Relaxed structures: BaGa2Ge2

Films of BaGa2Ge2 with (10-11) faces were cut to different thicknesses. Each has the bulk's composition, and bare surfaces. Indices refer to the conventional cell of the ordered crystal (P-3m1). The in-plane lattice was held at the bulk's, and all atoms relaxed.

The (10-11) surface of BaGa2Ge2 (P-3m1), 6.7 Å film, relaxed in r2SCAN (VASP):
10
Lattice="4.2992 0 0 -2.1496 8.6038 0 0 0 18.3515" pbc="T T F"
Ga 0 6.404 7.06
Ge 2.15 7.665 7.168
Ba 2.15 1.514 7.323
Ge 0 4.071 7.715
Ga 2.15 5.168 8.714
Ga 2.15 8.393 9.638
Ge 2.15 0.886 10.637
Ba 0 3.443 11.029
Ge 2.15 5.896 11.183
Ga 0 7.157 11.292

The (10-11) surface of BaGa2Ge2 (P-3m1), 6.7 Å film, relaxed in PBEsol (GPAW):
10
Lattice="4.303 0 0 -2.1515 8.5036 0 0 0 18.3515" pbc="T T F"
Ga 0 6.314 7.09
Ge 2.152 7.579 7.169
Ba 2.152 1.472 7.353
Ge 0 3.961 7.714
Ga 2.152 5.094 8.709
Ga 2.152 8.309 9.643
Ge 2.152 0.938 10.637
Ba 0 3.427 10.998
Ge 2.152 5.824 11.183
Ga 0 7.089 11.261

The (10-11) surface of BaGa2Ge2 (P-3m1), 10.0 Å film, relaxed in r2SCAN (VASP):
15
Lattice="4.2992 0 0 -2.1496 8.6038 0 0 0 21.701" pbc="T T F"
Ga 0 6.433 7.061
Ge 2.15 7.672 7.325
Ba 2.15 1.483 7.363
Ge 0 4.075 7.579
Ga 2.15 5.138 8.62
Ga 2.15 8.202 9.854
Ge 2.15 0.766 10.62
Ba 0 3.305 10.851
Ge 2.15 5.843 11.081
Ga 0 7.011 11.847
Ga 2.15 1.471 13.081
Ge 0 2.534 14.122
Ba 2.15 5.126 14.338
Ge 0 7.541 14.376
Ga 0 0.176 14.64

The (10-11) surface of BaGa2Ge2 (P-3m1), 10.0 Å film, relaxed in PBEsol (GPAW):
15
Lattice="4.303 0 0 -2.1515 8.5036 0 0 0 21.701" pbc="T T F"
Ga 0 6.322 7.074
Ge 2.152 7.567 7.322
Ba 2.152 1.428 7.403
Ge 0 3.946 7.59
Ga 2.152 5.03 8.624
Ga 2.152 8.1 9.853
Ge 2.152 0.779 10.617
Ba 0 3.266 10.851
Ge 2.152 5.754 11.085
Ga 0 6.936 11.848
Ga 2.152 1.503 13.077
Ge 0 2.586 14.111
Ba 2.152 5.104 14.298
Ge 0 7.47 14.379
Ga 0 0.21 14.627

The (10-11) surface of BaGa2Ge2 (P-3m1), 13.4 Å film, relaxed in r2SCAN (VASP):
20
Lattice="4.2992 0 0 -2.1496 8.6038 0 0 0 25.0505" pbc="T T F"
Ga 0 6.452 7.037
Ge 2.15 7.69 7.322
Ba 2.15 1.485 7.375
Ge 0 4.089 7.55
Ga 2.15 5.141 8.597
Ga 2.15 8.2 9.865
Ge 2.15 0.751 10.662
Ba 0 3.278 10.823
Ge 2.15 5.843 11.048
Ga 0 6.97 11.874
Ga 2.15 1.291 13.177
Ge 0 2.419 14.002
Ba 2.15 4.984 14.228
Ge 0 7.511 14.388
Ga 0 0.062 15.186
Ga 0 3.12 16.454
Ge 2.15 4.173 17.5
Ge 0 0.572 17.728
Ba 0 6.777 17.676
Ga 2.15 1.81 18.013

The (10-11) surface of BaGa2Ge2 (P-3m1), 13.4 Å film, relaxed in PBEsol (GPAW):
20
Lattice="4.303 0 0 -2.1515 8.5036 0 0 0 25.0505" pbc="T T F"
Ga 0 6.318 7.061
Ge 2.152 7.56 7.332
Ba 2.152 1.409 7.424
Ge 0 3.938 7.567
Ga 2.152 5.016 8.601
Ga 2.152 8.084 9.87
Ge 2.152 0.745 10.666
Ba 0 3.225 10.83
Ge 2.152 5.73 11.059
Ga 0 6.868 11.875
Ga 2.152 1.298 13.176
Ge 0 2.436 13.992
Ba 2.152 4.941 14.221
Ge 0 7.42 14.385
Ga 0 0.081 15.18
Ga 0 3.15 16.449
Ge 2.152 4.228 17.484
Ba 0 6.756 17.626
Ge 0 0.606 17.718
Ga 2.152 1.848 17.99
